Relaxed structures: Fddd RuGa2(111) on P3221 SiO2(10-11)

3 cells of RuGa2(111) on 2 of SiO2(10-11), with [2-1-1] along [2-1-1-3]; the film is strained by +3.0% and −4.4% in the plane and +0.4% along its normal. The learned potential PET-MAD placed the film on the substrate, for up to three pairs of terminations. DFT then relaxed up to 6 Å on each side of the interface, with the rest of the substrate held and the rest of the film rigid, and the same atoms of each slab alone.

The interface (72 Ga, 72 O, 36 Ru and 36 Si atoms), relaxed in r2SCAN+rVV10:
216
Lattice="2.437 6.8404 0 -9.748 0 0 0 0 56" pbc="T T F"
O -6.531 0.142 7.153
O -1.657 0.142 7.153
O -6.568 5.485 7.3
O -1.694 5.485 7.3
Si -2.732 6.693 7.764
Si 2.142 6.693 7.764
O -8.046 3.316 7.886
O -3.172 3.316 7.886
Si -6.868 4.304 8.343
Si -1.994 4.304 8.343
O -9.238 1.047 8.498
O -4.364 1.047 8.498
Si -4.204 2.579 8.891
Si 0.67 2.579 8.891
O -5.615 3.442 8.908
O -0.741 3.442 8.908
O -7.765 5.482 9.342
O -2.891 5.482 9.342
O -8.293 2.608 10.34
O -3.419 2.608 10.34
O -6.335 0.697 10.711
O -1.461 0.697 10.711
Si -3.702 5.924 10.732
Si 1.172 5.924 10.732
O -5.158 5.261 10.933
O -0.284 5.261 10.933
Si -7.229 1.904 11.35
Si -2.355 1.904 11.35
O -6.204 3.045 11.929
O -1.33 3.045 11.929
O -7.618 5.372 11.908
O -2.744 5.372 11.908
Si -6.179 4.657 12.056
Si -1.305 4.657 12.056
O -8.073 1.264 12.566
O -3.199 1.264 12.566
O -5.636 5.041 13.524
O -0.762 5.041 13.524
Si -8.616 1.648 14.034
Si -3.742 1.648 14.034
O -5.219 1.033 14.229
O -0.345 1.033 14.229
O -3.767 3.26 14.161
O 1.107 3.26 14.161
Si -4.701 4.455 14.706
Si 0.173 4.455 14.706
O -7.656 1.036 15.182
O -2.782 1.036 15.182
O -3.767 5.65 15.251
O 1.107 5.65 15.251
Si -6.179 0.421 15.377
Si -1.305 0.421 15.377
O -5.636 3.869 15.887
O -0.762 3.869 15.887
O -5.636 0.805 16.846
O -0.762 0.805 16.846
Si -6.179 4.253 17.356
Si -1.305 4.253 17.356
O -6.204 5.864 17.482
O -1.33 5.864 17.482
O -7.656 3.638 17.551
O -2.782 3.638 17.551
Si -9.575 0.219 18.027
Si -4.701 0.219 18.027
O -5.219 3.641 18.504
O -0.345 3.641 18.504
O -8.641 1.414 18.572
O -3.767 1.414 18.572
Si -8.616 3.026 18.699
Si -3.742 3.026 18.699
O -3.199 6.474 19.209
O 1.675 6.474 19.209
O -8.073 3.41 20.167
O -3.199 3.41 20.167
Si -1.282 0.048 20.666
O -1.214 1.667 20.714
Si -3.781 6.772 20.692
O -5.201 6.005 20.804
O -6.431 1.516 20.937
O -0.337 6.317 20.867
Si -2.169 2.84 21.265
Si -7.315 2.763 21.462
O -2.758 6.217 21.823
O 2.106 6.254 21.804
O -1.265 4.035 21.856
O -6.346 3.937 22.009
Si -6.205 5.549 21.99
Si -1.259 5.651 22.017
O -3.106 2.159 22.373
O -8.293 2.266 22.682
O -5.603 6.047 23.398
O -0.643 6.003 23.468
Si -3.74 2.533 23.786
O -5.182 1.809 23.88
O -3.87 4.129 23.961
Si -8.583 2.57 24.267
O 1.149 4.194 24.382
Si -4.729 5.354 24.569
Si 0.097 5.379 24.77
O -2.792 1.941 24.924
O -0.193 1.927 24.894
O -3.682 6.469 25.113
Si -5.922 1.235 25.207
O -7.399 1.947 25.215
O 0.931 6.584 25.536
Si -1.52 1.421 25.787
O -0.987 4.749 25.768
O -5.701 4.854 25.751
Ga -4.551 1.675 27.158
Ga -0.532 3.734 27.227
Ga -5.986 5.738 27.304
Ga 0.719 6.342 27.94
Ga -3.348 4.099 27.957
Ga -7.487 1.765 28.084
Ru -2.159 1.935 28.154
Ru -7.945 4.172 28.454
Ru -3.831 6.454 28.481
Ru -9.364 0.001 29.322
Ga -3.867 0.242 29.329
Ru -5.346 2.301 29.43
Ru -1.272 4.614 29.422
Ga 0.159 2.489 29.451
Ga -5.447 4.748 29.573
Ga -3.02 2.989 30.479
Ga 1.014 5.288 30.525
Ga -7.086 0.702 30.569
Ga -1.537 0.937 30.788
Ga -7.248 3.21 30.841
Ga -3.119 5.506 30.854
Ga -4.654 1.319 31.719
Ga -0.624 3.61 31.732
Ga -6.325 5.887 31.741
Ru -8.961 1.538 32.053
Ru -4.887 3.825 32.065
Ru -0.816 6.109 32.08
Ru -2.329 2.011 32.995
Ru -8.015 4.291 32.995
Ru -3.954 6.571 32.995
Ga -6.601 2.208 33.269
Ga -2.539 4.488 33.269
Ga 1.522 6.768 33.269
Ga -4.071 0.373 34.21
Ga -0.009 2.653 34.21
Ga -5.695 4.933 34.21
Ga -8.286 0.589 34.528
Ga -4.224 2.869 34.528
Ga -0.162 5.149 34.528
Ga -1.695 1.036 35.47
Ga -7.381 3.316 35.47
Ga -3.319 5.596 35.47
Ru -5.965 1.234 35.74
Ru -1.903 3.514 35.74
Ru -7.589 5.795 35.74
Ru -9.09 1.701 36.703
Ru -5.029 3.981 36.703
Ru -0.967 6.261 36.703
Ga -3.614 1.898 36.976
Ga 0.447 4.178 36.976
Ga -5.239 6.459 36.976
Ga -1.084 0.063 37.917
Ga -6.77 2.343 37.917
Ga -2.709 4.624 37.917
Ga -5.299 0.279 38.235
Ga -1.237 2.559 38.235
Ga -6.923 4.84 38.235
Ga -8.456 0.726 39.178
Ga -4.394 3.006 39.178
Ga -0.332 5.287 39.178
Ru -2.978 0.925 39.448
Ru 1.084 3.205 39.448
Ru -4.603 5.485 39.448
Ru -6.104 1.392 40.41
Ru -2.042 3.672 40.41
Ru 2.02 5.952 40.41
Ga -0.627 1.589 40.684
Ga -6.314 3.869 40.684
Ga -2.252 6.149 40.684
Ga -3.783 2.034 41.625
Ga 0.278 4.314 41.625
Ga -5.408 6.594 41.625
Ga -7.998 2.25 41.943
Ga -3.937 4.53 41.943
Ga 0.125 6.81 41.943
Ga -5.469 0.417 42.885
Ga -1.407 2.697 42.885
Ga -7.094 4.977 42.885
Ru 0.009 0.615 43.156
Ru -5.678 2.896 43.156
Ru -1.616 5.176 43.156
Ru -3.129 1.062 44.081
Ru 0.933 3.342 44.081
Ru -4.753 5.622 44.081
Ga -7.391 1.261 44.397
Ga -3.33 3.541 44.397
Ga 0.732 5.821 44.397
Ga -0.823 1.674 45.329
Ga -6.509 3.954 45.329
Ga -2.447 6.234 45.329
Ga -5.005 1.889 45.685
Ga -0.943 4.17 45.685
Ga -6.629 6.45 45.685
Ga -2.591 0.121 46.542
Ga -8.277 2.401 46.542
Ga -4.216 4.681 46.542
Ru -6.779 0.301 46.739
Ru -2.718 2.582 46.739
Ru 1.344 4.862 46.739
Ru -0.084 0.695 47.831
Ru -5.77 2.975 47.831
Ru -1.709 5.255 47.831
Ga -4.709 0.786 48.287
Ga -0.648 3.066 48.287
Ga -6.334 5.346 48.287
Ga -7.675 1.622 48.851
Ga -3.614 3.902 48.851
Ga 0.448 6.182 48.851

The strained slab of Fddd RuGa2(111) alone (72 Ga and 36 Ru atoms), relaxed in r2SCAN+rVV10:
108
Lattice="2.437 6.8404 0 -9.748 0 0 0 0 34.56" pbc="T T F"
Ga -4.409 0.922 6.484
Ga -0.347 3.202 6.484
Ga -6.033 5.481 6.484
Ga -3.341 4.01 7.05
Ga 0.722 6.291 7.048
Ga -7.405 1.729 7.051
Ru -2.245 1.84 7.536
Ru -7.931 4.12 7.536
Ru -3.87 6.4 7.536
Ru -5.332 2.207 8.596
Ru -1.27 4.487 8.597
Ru -6.955 6.768 8.596
Ga -3.779 0.121 8.796
Ga 0.281 2.402 8.797
Ga -5.405 4.682 8.797
Ga -7.117 0.659 9.672
Ga -3.056 2.939 9.672
Ga 1.006 5.219 9.671
Ga -1.519 0.891 10.026
Ga -7.206 3.172 10.025
Ga -3.144 5.452 10.026
Ga -4.703 1.28 10.954
Ga -0.641 3.561 10.954
Ga -6.328 5.84 10.954
Ru -8.954 1.491 11.261
Ru -4.892 3.771 11.261
Ru -0.83 6.051 11.261
Ru -2.342 1.952 12.2
Ru -8.028 4.233 12.2
Ru -3.966 6.513 12.2
Ga -6.614 2.15 12.473
Ga -2.552 4.43 12.473
Ga 1.51 6.71 12.473
Ga -4.083 0.315 13.414
Ga -0.022 2.595 13.414
Ga -5.708 4.875 13.414
Ga -8.298 0.53 13.732
Ga -4.237 2.811 13.732
Ga -0.175 5.091 13.732
Ga -1.707 0.978 14.674
Ga -7.394 3.258 14.674
Ga -3.332 5.538 14.674
Ru -5.978 1.176 14.945
Ru -1.916 3.456 14.945
Ru -7.602 5.736 14.945
Ru -9.103 1.643 15.907
Ru -5.041 3.923 15.907
Ru -0.98 6.203 15.907
Ga -3.627 1.84 16.181
Ga 0.435 4.12 16.181
Ga -5.252 6.4 16.181
Ga -1.097 0.005 17.122
Ga -6.783 2.285 17.122
Ga -2.721 4.565 17.122
Ga -5.311 0.221 17.44
Ga -1.25 2.501 17.44
Ga -6.936 4.781 17.44
Ga -8.469 0.668 18.382
Ga -4.407 2.948 18.382
Ga -0.345 5.228 18.382
Ru -2.991 0.867 18.653
Ru 1.071 3.147 18.653
Ru -4.615 5.427 18.653
Ru -6.116 1.333 19.615
Ru -2.055 3.614 19.615
Ru 2.007 5.894 19.615
Ga -0.64 1.531 19.889
Ga -6.326 3.811 19.889
Ga -2.265 6.091 19.889
Ga -3.796 1.976 20.83
Ga 0.265 4.256 20.83
Ga -5.421 6.536 20.83
Ga -8.011 2.192 21.148
Ga -3.949 4.472 21.148
Ga 0.112 6.752 21.148
Ga -5.482 0.359 22.09
Ga -1.42 2.639 22.09
Ga -7.106 4.919 22.09
Ru -0.004 0.557 22.36
Ru -5.69 2.837 22.36
Ru -1.629 5.117 22.36
Ru -3.141 1.004 23.286
Ru 0.92 3.284 23.286
Ru -4.766 5.564 23.286
Ga -7.404 1.202 23.601
Ga -3.342 3.483 23.601
Ga 0.719 5.763 23.601
Ga -0.835 1.616 24.534
Ga -6.522 3.896 24.534
Ga -2.46 6.176 24.534
Ga -5.018 1.831 24.889
Ga -0.956 4.111 24.889
Ga -6.642 6.392 24.889
Ga -2.604 0.062 25.747
Ga -8.29 2.343 25.747
Ga -4.228 4.623 25.747
Ru -6.792 0.243 25.943
Ru -2.73 2.523 25.943
Ru 1.331 4.803 25.943
Ru -0.097 0.636 27.036
Ru -5.783 2.917 27.036
Ru -1.721 5.197 27.036
Ga -4.722 0.728 27.491
Ga -0.66 3.008 27.491
Ga -6.347 5.288 27.491
Ga -7.688 1.564 28.056
Ga -3.627 3.844 28.056
Ga 0.435 6.124 28.056

The interface (72 Ga, 72 O, 36 Ru and 36 Si atoms), relaxed in r2SCAN+rVV10:
216
Lattice="2.437 6.8404 0 -9.748 0 0 0 0 56" pbc="T T F"
O -5.492 2.595 6.535
O -0.618 2.595 6.535
Si -6.115 3.105 7.828
Si -1.241 3.105 7.828
O -6.097 4.836 8.027
O -1.223 4.836 8.027
O -7.676 2.795 8.215
O -2.802 2.795 8.215
Si -6.719 5.871 8.99
Si -1.845 5.871 8.99
O -8.597 0.482 9.086
O -3.723 0.482 9.086
O -5.29 2.668 9.224
O -0.416 2.668 9.224
Si -8.653 2.146 9.277
Si -3.78 2.146 9.277
O -3.141 5.514 9.833
O 1.733 5.514 9.833
O -8.117 2.411 10.784
O -3.243 2.411 10.784
Si -3.751 5.906 11.307
Si 1.123 5.906 11.307
O -6.204 0.659 11.41
O -1.33 0.659 11.41
O -5.261 5.304 11.402
O -0.387 5.304 11.402
Si -7.153 1.862 11.936
Si -2.279 1.862 11.936
O -7.673 5.252 12.422
O -2.799 5.252 12.422
O -6.204 3.045 12.481
O -1.33 3.045 12.481
Si -6.179 4.657 12.608
Si -1.305 4.657 12.608
O -8.073 1.264 13.118
O -3.199 1.264 13.118
O -5.636 5.041 14.076
O -0.762 5.041 14.076
Si -8.616 1.648 14.586
Si -3.742 1.648 14.586
O -3.767 3.26 14.713
O 1.107 3.26 14.713
O -5.219 1.033 14.781
O -0.345 1.033 14.781
Si -4.701 4.455 15.258
Si 0.173 4.455 15.258
O -7.656 1.036 15.734
O -2.782 1.036 15.734
O -3.767 5.65 15.803
O 1.107 5.65 15.803
Si -6.179 0.421 15.929
Si -1.305 0.421 15.929
O -5.636 3.869 16.439
O -0.762 3.869 16.439
O -5.636 0.805 17.398
O -0.762 0.805 17.398
Si -6.179 4.253 17.907
Si -1.305 4.253 17.907
O -6.204 5.864 18.034
O -1.33 5.864 18.034
O -7.656 3.638 18.102
O -2.782 3.638 18.102
Si -9.575 0.219 18.579
Si -4.701 0.219 18.579
O -8.641 1.414 19.124
O -3.767 1.414 19.124
O -5.219 3.641 19.056
O -0.345 3.641 19.056
Si -8.616 3.026 19.251
Si -3.742 3.026 19.251
O -3.199 6.474 19.761
O 1.675 6.474 19.761
O -8.073 3.41 20.719
O -3.199 3.41 20.719
Si -6.122 0.009 21.261
Si -1.256 0.027 21.26
O -6.153 1.628 21.317
O -1.309 1.641 21.344
O -5.146 6.226 21.518
O -0.285 6.294 21.585
Si -7.105 2.808 21.869
Si -2.223 2.854 21.877
O -6.187 3.999 22.443
O -1.248 4.023 22.38
O -2.721 6.244 22.407
O 2.162 6.255 22.378
Si -6.137 5.604 22.637
Si -1.261 5.609 22.679
O -8.079 2.175 22.978
O -3.212 2.398 23.059
O -0.862 5.812 24.233
O -5.693 5.923 24.151
O -0.475 1.81 24.369
O -5.351 1.881 24.425
Si -8.729 2.458 24.417
Si -3.897 2.576 24.489
O 1.016 4.051 24.715
O -4.049 4.086 25.031
Si 0.112 5.221 25.435
O -7.783 1.741 25.526
O -2.931 1.771 25.543
Si -4.858 5.445 25.482
Si -1.355 1.287 25.632
Si -6.226 1.322 25.67
O -3.656 6.551 25.692
O 1.083 6.511 25.765
O -0.684 2.023 26.888
O -5.626 1.977 27.018
Ga -0.691 4.095 27.53
Ga -5.943 5.79 27.703
Ga -3.934 2.222 27.811
Ga -1.238 1.526 28.694
Ga -7.27 3.654 28.689
Ga -2.961 6.023 28.659
Ru -6.598 1.312 29.016
Ru -2.552 3.671 29.126
Ru 1.583 5.905 29.064
Ga -8.926 0.747 29.937
Ru -3.475 0.932 29.946
Ru 0.44 3.238 29.946
Ga -0.843 5.346 30.04
Ru -5.094 5.502 30.031
Ga -5.025 3.031 30.125
Ga -5.792 0.283 31.161
Ga -1.763 2.534 31.196
Ga -7.431 4.805 31.167
Ga -7.381 2.286 31.43
Ga -1.588 0.049 31.461
Ga -3.226 4.612 31.477
Ga -4.153 1.926 32.363
Ga -0.1 4.211 32.354
Ga -5.799 6.489 32.353
Ru 0.111 1.713 32.69
Ru -5.579 3.975 32.676
Ru -1.503 6.279 32.687
Ru -6.51 1.245 33.623
Ru -2.448 3.525 33.623
Ru 1.614 5.806 33.623
Ga -2.238 1.048 33.897
Ga -7.924 3.328 33.897
Ga -3.862 5.608 33.897
Ga -8.83 0.603 34.838
Ga -4.768 2.883 34.838
Ga -0.706 5.163 34.838
Ga -4.615 0.387 35.156
Ga -0.553 2.667 35.156
Ga -6.24 4.947 35.156
Ga -7.144 2.22 36.098
Ga -3.082 4.5 36.098
Ga 0.979 6.78 36.098
Ru -2.874 2.022 36.369
Ru 1.188 4.302 36.369
Ru -4.499 6.582 36.369
Ru 0.252 1.555 37.331
Ru -5.435 3.835 37.331
Ru -1.373 6.115 37.331
Ga -5.225 1.358 37.604
Ga -1.163 3.638 37.604
Ga -6.849 5.918 37.604
Ga -2.068 0.913 38.545
Ga -7.755 3.193 38.545
Ga -3.693 5.473 38.545
Ga -7.602 0.697 38.864
Ga -3.54 2.977 38.864
Ga 0.522 5.257 38.864
Ga -4.445 0.249 39.806
Ga -0.383 2.53 39.806
Ga -6.069 4.81 39.806
Ru -0.174 0.051 40.076
Ru -5.861 2.331 40.076
Ru -1.799 4.611 40.076
Ru -2.735 1.864 41.039
Ru 1.326 4.144 41.039
Ru -4.36 6.425 41.039
Ga -8.211 1.667 41.312
Ga -4.15 3.947 41.312
Ga -0.088 6.227 41.312
Ga -5.055 1.222 42.253
Ga -0.994 3.502 42.253
Ga -6.68 5.782 42.253
Ga -0.84 1.006 42.571
Ga -6.527 3.286 42.571
Ga -2.465 5.566 42.571
Ga -7.431 0.559 43.513
Ga -3.37 2.839 43.513
Ga 0.692 5.119 43.513
Ru -3.161 0.36 43.784
Ru 0.9 2.641 43.784
Ru -4.786 4.921 43.784
Ru -5.71 2.194 44.709
Ru -1.649 4.474 44.709
Ru -7.335 6.754 44.709
Ga -1.448 1.995 45.025
Ga -7.134 4.276 45.025
Ga -3.072 6.556 45.025
Ga -8.016 1.582 45.957
Ga -3.954 3.862 45.957
Ga 0.107 6.142 45.957
Ga -3.834 1.367 46.313
Ga 0.228 3.647 46.313
Ga -5.459 5.927 46.313
Ga -0.561 0.855 47.171
Ga -6.248 3.135 47.171
Ga -2.186 5.415 47.171
Ru -6.121 0.674 47.367
Ru -2.059 2.955 47.367
Ru -7.746 5.235 47.367
Ru -3.068 0.281 48.459
Ru -8.755 2.561 48.459
Ru -4.693 4.841 48.459
Ga -8.191 0.19 48.915
Ga -4.13 2.47 48.915
Ga -0.068 4.75 48.915
Ga -1.163 1.634 49.48
Ga -6.85 3.914 49.48
Ga -2.788 6.194 49.48
